Relaxed structures from a DFT study of Mn on Ga's site at the Ga core of the 30° Shockley partial in GaAs (F-43m)

They can include metastable forms and reference structures, such as a clean host or a free molecule. Learned potentials proposed many of the starting structures, and made any amorphous part.

The defect in the dipole's cell (As288Ga287Mn, charge +1, net moment 5 μB), relaxed in r2SCAN:
576
Lattice="21.4436 -19.6645 0.9696 20.3312 19.6645 -0.8532 0 0 16.0337" pbc="T T T"
As 12.493 9.403 -0.359
Ga 28.725 10.219 -0.277
As 17.194 6.135 -0.182
Ga 26.454 6.946 -0.197
As 19.486 9.398 -0.165
As 26.425 9.393 -0.204
Ga 14.826 10.215 -0.235
Ga 21.801 10.212 -0.157
As 14.849 12.677 -0.212
Ga 24.111 13.481 -0.151
As 21.914 2.854 -0.062
Ga 17.26 3.685 -0.114
Ga 24.214 3.676 -0.087
As 24.151 6.126 -0.143
Ga 19.513 6.946 -0.148
As 21.802 12.665 -0.127
Ga 17.183 13.489 -0.141
As 17.244 15.944 -0.057
As 24.134 15.934 -0.08
Ga 19.577 16.781 -0.029
As 12.969 -0.456 0.143
As 19.733 -0.412 0.074
Ga 15.214 0.415 0.057
Ga 22.035 0.404 0.062
Ga 26.87 -2.866 0.249
Ga 12.987 -2.916 0.288
As 29.284 -6.956 0.403
As 31.615 -3.633 0.39
Ga 10.729 -6.302 0.47
Ga 31.61 -6.111 0.497
As 10.757 -3.894 0.476
As 8.393 -7.011 0.6
Ga 6.098 -2.9 0.718
Ga 33.971 -2.918 0.775
As 6.138 -0.426 0.857
As 34.241 -0.494 1.05
Ga 3.9 0.443 0.961
As 41.224 -0.421 1.087
Ga 38.932 0.405 1.177
As 4.219 2.884 1.2
Ga 6.58 3.684 1.265
As 6.635 6.141 1.369
Ga 32.249 0.645 1.538
Ga 34.579 3.791 1.51
As 34.539 6.224 1.519
Ga 8.98 6.922 1.559
Ga 11.326 10.243 1.62
As 11.427 2.808 1.683
As 32.253 3.032 1.666
As 13.689 6.129 1.723
Ga 29.917 6.985 1.691
As 29.898 9.426 1.706
As 9.581 -0.62 1.763
Ga 13.743 3.674 1.8
Ga 27.663 3.698 1.845
As 27.623 6.146 1.802
Ga 16.016 6.947 1.806
As 15.999 9.403 1.781
As 22.959 9.393 1.843
Ga 18.324 10.217 1.835
Ga 25.268 10.206 1.808
As 25.261 12.656 1.834
As 18.433 2.859 1.914
As 25.381 2.857 1.923
Ga 20.743 3.676 1.927
As 20.678 6.127 1.865
Ga 22.988 6.942 1.858
As 18.336 12.672 1.866
Ga 20.656 13.491 1.887
Ga 25.537 0.407 2.037
As 20.705 15.946 1.967
Ga 23.022 16.776 1.953
As 16.28 -0.414 2.116
As 23.236 -0.417 2.066
As 30.156 -0.406 2.059
Ga 11.765 0.396 2.076
Ga 18.577 0.411 2.075
As 18.731 -16.786 2.213
Ga 21.041 -15.954 2.172
As 21.11 -13.497 2.25
As 21.049 -3.68 2.195
Ga 16.41 -2.865 2.218
Ga 23.361 -2.869 2.201
Ga 23.429 -12.682 2.26
Ga 16.518 -12.649 2.306
As 16.509 -10.204 2.331
As 23.452 -10.224 2.29
Ga 18.819 -9.394 2.289
Ga 25.777 -9.415 2.335
As 25.772 -6.954 2.311
As 18.793 -6.944 2.274
Ga 21.106 -6.132 2.259
As 14.117 -3.702 2.307
As 28.067 -3.676 2.296
Ga 30.403 -2.866 2.349
Ga 14.157 -6.154 2.352
Ga 28.099 -6.143 2.383
Ga 9.555 -3.008 2.406
As 30.447 -10.266 2.487
Ga 11.878 -9.434 2.467
As 11.862 -6.993 2.496
As 32.789 -6.945 2.539
Ga 7.233 -6.2 2.615
Ga 35.127 -6.136 2.748
As 7.25 -3.756 2.668
Ga 7.492 0.414 2.744
As 35.169 -3.672 2.819
Ga 37.541 -2.852 2.915
As 2.831 -0.424 2.97
Ga 0.546 0.419 3.026
As 37.693 -0.408 3.104
Mn 35.359 0.466 3.126
As 7.796 2.826 3.259
As 35.642 2.928 3.488
Ga 10.17 3.584 3.609
As 10.163 6.068 3.596
Ga 33.394 6.994 3.557
Ga 31.057 3.773 3.699
As 31.078 6.205 3.686
Ga 12.492 6.927 3.701
As 12.493 9.401 3.651
Ga 28.736 10.227 3.721
As 14.928 2.854 3.847
As 17.19 6.127 3.826
Ga 26.458 6.955 3.81
As 19.488 9.397 3.841
As 26.432 9.403 3.801
Ga 14.823 10.222 3.77
As 14.842 12.686 3.791
As 21.917 2.856 3.941
As 28.806 2.892 3.867
Ga 17.253 3.674 3.898
Ga 24.214 3.679 3.919
As 24.156 6.129 3.861
Ga 19.51 6.943 3.861
Ga 21.805 10.214 3.851
As 21.814 12.67 3.879
Ga 17.174 13.496 3.869
Ga 24.128 13.489 3.855
As 24.179 15.947 3.924
As 17.224 15.952 3.948
Ga 28.948 0.455 4.026
Ga 19.554 16.783 3.98
As 19.769 -0.416 4.069
As 26.679 -0.424 4.077
Ga 15.059 0.411 4.09
Ga 22.062 0.406 4.052
As 22.185 -16.783 4.167
Ga 24.512 -15.954 4.181
Ga 17.592 -15.915 4.231
As 17.579 -3.687 4.219
As 24.539 -3.686 4.229
Ga 19.88 -2.867 4.189
As 12.734 -0.435 4.198
As 17.656 -13.466 4.298
As 24.583 -13.499 4.268
Ga 19.965 -12.66 4.262
Ga 26.914 -12.691 4.332
As 19.974 -10.208 4.292
Ga 15.352 -9.409 4.349
Ga 22.29 -9.4 4.291
As 15.328 -6.961 4.34
As 22.271 -6.946 4.273
Ga 17.632 -6.139 4.28
Ga 24.592 -6.142 4.3
Ga 12.941 -2.883 4.299
Ga 26.86 -2.877 4.267
As 13.048 -10.237 4.436
As 26.946 -10.229 4.354
As 29.288 -6.949 4.417
As 31.635 -3.621 4.428
Ga 29.28 -9.423 4.464
Ga 10.671 -6.137 4.487
Ga 31.619 -6.107 4.512
As 10.637 -3.659 4.498
As 8.385 -6.992 4.604
Ga 6.168 -2.902 4.72
Ga 33.99 -2.857 4.843
As 6.415 -0.439 4.815
Ga 4.089 0.416 4.933
As 41.131 -0.418 5.11
Ga 38.831 0.413 5.128
As 34.22 -0.411 5.199
As 4.249 2.872 5.198
Ga 6.596 3.675 5.259
As 6.646 6.136 5.366
Ga 34.554 3.81 5.486
As 34.529 6.236 5.562
Ga 8.986 6.923 5.56
Ga 11.327 10.244 5.629
Ga 32.189 0.648 5.725
As 11.387 2.785 5.715
As 32.233 3.04 5.709
As 13.678 6.112 5.736
Ga 29.908 6.995 5.706
As 29.894 9.433 5.709
Ga 13.725 3.649 5.817
As 27.615 6.151 5.811
Ga 16.009 6.937 5.813
As 15.996 9.397 5.784
Ga 18.323 10.212 5.841
Ga 25.267 10.201 5.817
As 25.256 12.649 5.848
As 18.44 2.858 5.919
As 25.365 2.857 5.933
Ga 20.748 3.675 5.933
Ga 27.645 3.705 5.875
As 20.681 6.125 5.871
Ga 22.99 6.939 5.865
As 22.959 9.39 5.851
As 18.339 12.669 5.866
Ga 20.66 13.49 5.889
Ga 23.029 16.782 5.943
Ga 18.596 0.41 6.046
As 20.712 15.946 5.959
As 16.305 -0.42 6.063
As 23.201 -0.422 6.08
As 30.088 -0.415 6.082
Ga 25.489 0.406 6.058
As 18.717 -16.787 6.205
Ga 21.032 -15.954 6.179
As 21.041 -3.683 6.209
Ga 16.412 -2.871 6.211
Ga 23.351 -2.873 6.212
As 21.103 -13.497 6.258
Ga 23.422 -12.678 6.271
Ga 16.513 -12.648 6.32
As 16.506 -10.203 6.35
As 23.448 -10.222 6.299
Ga 18.816 -9.395 6.302
Ga 25.774 -9.415 6.347
As 25.768 -6.956 6.322
As 18.789 -6.945 6.289
Ga 14.162 -6.158 6.345
Ga 21.101 -6.136 6.272
As 14.12 -3.707 6.284
As 28.056 -3.681 6.313
Ga 11.629 0.385 6.273
Ga 11.877 -9.438 6.441
As 11.865 -6.999 6.435
Ga 28.095 -6.145 6.397
Ga 30.391 -2.871 6.375
As 30.449 -10.265 6.494
As 32.79 -6.944 6.554
Ga 7.228 -6.213 6.633
Ga 9.524 -3.007 6.624
As 7.226 -3.774 6.713
Ga 35.129 -6.148 6.762
As 35.169 -3.685 6.85
Ga 37.521 -2.872 6.93
As 2.863 -0.415 6.904
Ga 7.352 0.434 6.943
Ga 0.57 0.423 6.97
As 37.664 -0.407 7.142
As 9.518 -0.614 7.253
Ga 35.365 0.454 7.271
As 7.759 2.853 7.287
As 35.599 2.909 7.476
Ga 10.149 3.601 7.631
As 10.155 6.08 7.607
Ga 33.371 7.026 7.584
Ga 31.047 3.788 7.742
As 31.061 6.222 7.7
Ga 12.489 6.929 7.71
As 12.495 9.402 7.659
Ga 28.725 10.219 7.729
As 17.197 6.133 7.832
Ga 26.452 6.947 7.827
As 19.488 9.397 7.849
As 26.425 9.394 7.812
Ga 14.828 10.214 7.777
As 14.854 12.676 7.796
As 14.951 2.852 7.854
As 28.795 2.894 7.876
Ga 17.262 3.683 7.902
Ga 24.21 3.675 7.937
As 24.15 6.125 7.872
Ga 19.515 6.944 7.868
Ga 21.803 10.21 7.858
As 21.804 12.664 7.887
Ga 17.186 13.492 7.871
Ga 24.113 13.479 7.863
As 17.246 15.949 7.946
As 24.136 15.933 7.933
Ga 28.898 0.452 8.043
As 21.911 2.853 7.954
Ga 19.579 16.781 7.98
As 19.73 -0.413 8.086
As 26.638 -0.424 8.078
Ga 15.218 0.414 8.073
Ga 22.031 0.402 8.071
As 22.193 -16.783 8.162
Ga 17.588 -15.957 8.231
Ga 24.522 -15.956 8.177
As 17.562 -3.681 8.23
As 24.53 -3.692 8.238
Ga 19.866 -2.864 8.199
As 12.972 -0.456 8.16
As 17.639 -13.498 8.306
As 24.587 -13.501 8.267
Ga 19.952 -12.679 8.271
Ga 26.921 -12.7 8.334
As 19.968 -10.224 8.3
Ga 22.284 -9.41 8.301
As 22.267 -6.955 8.283
Ga 17.621 -6.133 8.291
Ga 24.586 -6.147 8.31
Ga 12.988 -2.916 8.304
Ga 26.845 -2.874 8.28
As 26.949 -10.235 8.361
Ga 15.34 -9.399 8.363
As 15.313 -6.95 8.353
As 29.291 -6.948 8.428
As 31.645 -3.606 8.443
As 13.026 -10.197 8.454
Ga 29.282 -9.423 8.472
Ga 10.73 -6.303 8.486
Ga 31.621 -6.092 8.522
As 10.758 -3.895 8.492
As 8.394 -7.011 8.61
Ga 6.099 -2.901 8.733
Ga 34.007 -2.806 8.853
As 6.14 -0.428 8.87
Ga 3.902 0.442 8.971
As 41.203 -0.418 9.088
Ga 38.907 0.417 9.132
As 4.221 2.884 9.215
As 34.145 -0.356 9.254
Ga 6.582 3.684 9.282
As 6.636 6.142 9.386
Ga 34.494 3.763 9.519
As 34.528 6.202 9.555
Ga 8.981 6.923 9.576
Ga 11.328 10.243 9.637
As 11.428 2.808 9.7
As 32.192 3.007 9.711
As 13.69 6.128 9.739
Ga 29.897 7.018 9.714
As 29.889 9.451 9.721
As 9.582 -0.621 9.779
Ga 13.744 3.673 9.816
As 27.616 6.146 9.825
Ga 16.018 6.943 9.82
As 16.002 9.398 9.793
Ga 18.326 10.215 9.849
Ga 25.268 10.207 9.826
As 18.435 2.859 9.933
As 25.374 2.858 9.948
Ga 20.745 3.674 9.947
Ga 27.663 3.694 9.903
As 20.68 6.126 9.882
Ga 22.99 6.941 9.877
As 22.96 9.392 9.86
As 18.339 12.671 9.877
As 25.261 12.656 9.851
Ga 20.659 13.489 9.901
As 30.034 -0.413 10.027
As 20.708 15.945 9.977
Ga 23.024 16.776 9.965
As 16.284 -0.412 10.134
As 23.203 -0.422 10.088
Ga 11.766 0.395 10.093
Ga 18.583 0.411 10.093
Ga 25.49 0.407 10.072
As 18.729 -16.787 10.211
Ga 21.044 -15.957 10.181
As 21.038 -3.686 10.213
Ga 16.412 -2.864 10.236
Ga 23.348 -2.874 10.221
As 21.106 -13.502 10.263
Ga 16.504 -12.662 10.325
Ga 23.426 -12.686 10.276
As 23.448 -10.229 10.307
Ga 18.813 -9.402 10.307
As 18.788 -6.95 10.292
As 25.763 -6.962 10.329
Ga 21.099 -6.138 10.278
As 14.118 -3.699 10.325
As 28.045 -3.688 10.318
As 16.503 -10.214 10.351
Ga 25.772 -9.42 10.352
Ga 14.157 -6.151 10.37
Ga 28.088 -6.147 10.403
Ga 9.555 -3.008 10.422
Ga 30.362 -2.836 10.36
Ga 32.166 0.66 10.391
As 30.449 -10.265 10.504
Ga 11.875 -9.425 10.491
As 11.861 -6.986 10.516
As 32.794 -6.944 10.558
Ga 7.234 -6.202 10.63
As 7.25 -3.758 10.683
Ga 35.136 -6.156 10.758
As 35.194 -3.696 10.83
Ga 7.491 0.412 10.76
Ga 37.549 -2.888 10.931
As 2.83 -0.424 10.977
Ga 0.546 0.422 11.025
As 37.79 -0.433 11.13
Ga 35.513 0.379 11.2
As 7.795 2.825 11.275
As 35.622 2.863 11.466
Ga 10.169 3.582 11.626
As 10.163 6.067 11.612
Ga 33.383 7.001 11.579
Ga 31.084 3.856 11.726
As 31.054 6.268 11.707
Ga 12.492 6.924 11.717
As 12.495 9.398 11.667
Ga 28.731 10.235 11.744
As 17.19 6.128 11.844
Ga 26.458 6.957 11.833
As 26.43 9.406 11.822
Ga 14.828 10.209 11.784
As 14.852 12.669 11.8
As 14.929 2.855 11.865
As 28.845 2.866 11.882
Ga 17.254 3.674 11.916
Ga 24.216 3.678 11.945
As 24.156 6.129 11.882
Ga 19.511 6.943 11.878
As 19.488 9.397 11.858
Ga 21.805 10.214 11.867
As 21.814 12.67 11.896
Ga 17.181 13.485 11.885
Ga 24.128 13.49 11.872
As 24.178 15.948 11.941
As 21.918 2.856 11.964
As 17.236 15.941 11.967
Ga 19.565 16.774 11.996
As 19.769 -0.415 12.095
As 26.633 -0.423 12.103
Ga 15.061 0.412 12.107
Ga 22.06 0.407 12.085
Ga 28.915 0.389 12.051
As 22.186 -16.782 12.178
Ga 17.586 -15.957 12.236
Ga 24.514 -15.954 12.195
As 17.579 -3.687 12.238
As 24.527 -3.694 12.246
Ga 19.879 -2.867 12.209
As 12.736 -0.433 12.216
As 17.643 -13.5 12.311
As 24.584 -13.499 12.283
Ga 19.954 -12.68 12.277
Ga 26.916 -12.689 12.349
As 19.966 -10.224 12.308
Ga 22.282 -9.411 12.307
As 22.264 -6.956 12.29
Ga 17.633 -6.138 12.298
Ga 24.583 -6.149 12.317
Ga 12.941 -2.88 12.317
Ga 26.84 -2.871 12.284
As 26.949 -10.227 12.37
Ga 15.353 -9.405 12.368
As 15.329 -6.959 12.358
As 29.297 -6.941 12.43
As 31.659 -3.591 12.424
As 13.051 -10.231 12.456
Ga 29.283 -9.416 12.48
Ga 10.669 -6.131 12.505
Ga 31.626 -6.079 12.522
As 10.636 -3.654 12.516
As 8.382 -6.985 12.624
Ga 6.167 -2.904 12.736
Ga 34.047 -2.857 12.838
As 6.412 -0.44 12.83
Ga 4.084 0.415 12.946
Ga 32.269 0.65 12.887
As 41.168 -0.426 13.121
As 34.401 -0.436 13.215
Ga 38.89 0.417 13.18
As 4.247 2.872 13.214
Ga 6.595 3.673 13.275
As 6.645 6.135 13.382
Ga 34.528 3.765 13.497
As 34.543 6.203 13.557
Ga 8.985 6.922 13.576
Ga 11.326 10.243 13.641
As 11.386 2.785 13.732
As 32.246 2.978 13.664
Ga 29.9 7.017 13.731
As 29.891 9.45 13.736
Ga 13.723 3.649 13.834
As 13.677 6.112 13.753
As 27.619 6.144 13.829
Ga 16.008 6.937 13.831
As 15.995 9.396 13.804
Ga 25.265 10.204 13.836
As 18.439 2.86 13.939
Ga 27.673 3.691 13.863
As 20.68 6.127 13.89
Ga 22.99 6.941 13.883
As 22.958 9.392 13.87
Ga 18.322 10.21 13.858
As 18.339 12.666 13.887
As 25.255 12.651 13.866
Ga 20.66 13.489 13.907
As 30.266 -0.353 14.012
As 25.382 2.858 13.955
Ga 20.747 3.676 13.953
As 20.713 15.944 13.982
Ga 23.029 16.782 13.962
As 16.304 -0.418 14.083
As 23.212 -0.419 14.115
Ga 18.595 0.411 14.069
Ga 25.504 0.407 14.095
As 18.725 -16.785 14.222
Ga 21.04 -15.953 14.194
As 21.043 -3.683 14.228
Ga 16.412 -2.869 14.229
Ga 23.354 -2.871 14.232
As 21.105 -13.498 14.274
Ga 16.515 -12.659 14.332
Ga 23.424 -12.677 14.286
As 23.45 -10.22 14.315
Ga 18.817 -9.399 14.319
As 25.773 -6.951 14.335
As 18.79 -6.947 14.306
Ga 21.102 -6.136 14.29
As 14.12 -3.704 14.302
As 28.072 -3.667 14.313
Ga 30.394 -2.799 14.34
Ga 11.627 0.385 14.289
As 16.508 -10.211 14.363
Ga 25.776 -9.411 14.362
Ga 14.162 -6.155 14.362
Ga 28.101 -6.132 14.404
As 30.449 -10.267 14.509
Ga 11.877 -9.431 14.456
As 11.864 -6.993 14.452
As 32.789 -6.946 14.562
Ga 9.521 -3.006 14.642
Ga 7.226 -6.212 14.655
As 7.224 -3.773 14.732
Ga 35.137 -6.178 14.769
As 35.193 -3.726 14.84
As 2.869 -0.416 14.924
Ga 37.54 -2.885 14.953
Ga 0.579 0.423 14.998
Ga 7.348 0.433 14.96
As 37.765 -0.427 15.184
Ga 35.499 0.447 15.217
As 9.516 -0.613 15.271
As 7.757 2.852 15.303
As 35.625 2.9 15.482
Ga 10.147 3.601 15.648
As 10.154 6.079 15.624
Ga 33.384 7.02 15.572
Ga 31.092 3.767 15.679
As 31.08 6.206 15.7
Ga 12.487 6.93 15.727
As 14.948 2.853 15.872
As 28.833 2.892 15.88
Ga 29.031 0.448 15.986
As 26.734 -0.412 16.091
As 22.19 -16.781 16.183
Ga 24.52 -15.957 16.195
As 17.564 -3.68 16.247
Ga 19.869 -2.863 16.217
Ga 17.605 -15.957 16.256
As 17.648 -13.498 16.322
As 24.586 -13.502 16.283
Ga 19.958 -12.676 16.289
As 19.973 -10.22 16.317
Ga 22.289 -9.405 16.317
As 22.275 -6.95 16.299
Ga 17.623 -6.132 16.307
Ga 24.596 -6.139 16.324
As 24.548 -3.682 16.253
Ga 26.919 -12.702 16.351
As 26.947 -10.237 16.376
Ga 15.344 -9.399 16.374
As 15.315 -6.95 16.367
As 13.031 -10.201 16.46
Ga 29.278 -9.429 16.487
